Crystal record: YPbAsI2 (P-6m2)

YPbAsI2 was modelled from YPbPI2 (P-6m2; itself a randomly generated crystal) by replacing P by As.

Structure relaxed by rVV10 in our DFT code. Also run on that structure: revTPSS (VASP) and optB88-vdW (VASP).

Computing times, on virtual CPUs of a shared Intel Xeon (Granite Rapids) server
Method | k-points | One run
rVV10 (our DFT code) | 9×9×3 | 1.7 min on 1 CPU
optB88-vdW (VASP) | 9×9×3 | not given
revTPSS (VASP) | 9×9×3 | not given
One run is the wall time to compute the 5-atom cell from scratch, at fixed geometry with those k-points, plus any analysis of its bands, orbitals and charges, which differs between methods.

A machine-learned potential finds that this structure, once disturbed, distorts and gains at least 182 meV per atom. Spin-orbit coupling is left out of the properties listed below, though the crystal holds I and Pb. The formation energy's elemental references include the I2 molecule. The geometry comes from the rVV10 functional, which tends to make lattice constants too large, by up to about 3%.

The crystal is hexagonal (P-6m2). Its primitive cell in extended XYZ format, in Å:
5
Lattice="4.6453 0 0 -2.3227 4.023 0 0 0 11.9516" pbc="T T T"
As 2.323 1.341 0
Y 0 0 0
I 2.323 1.341 8.016
I 2.323 1.341 3.936
Pb 0 2.682 5.976

Y has 3 As at 2.68 Å; Pb has 6 I at 3.37 Å.

At 0 K, rVV10 finds it unstable, with imaginary vibration at the zone centre (down to 80i cm⁻¹).

Band gap (eV): rVV10 gives 0.64, revTPSS gives 0.81, optB88-vdW gives 0.69
Formation energy (eV/atom): rVV10 gives −0.649
Volume per atom (Å³): rVV10 gives 44.67
Harmonic-mean hole mass (m_e): optB88-vdW gives 0.74
Highest TO phonon at Γ (cm⁻¹): rVV10 gives 254

In rVV10 the gap is direct.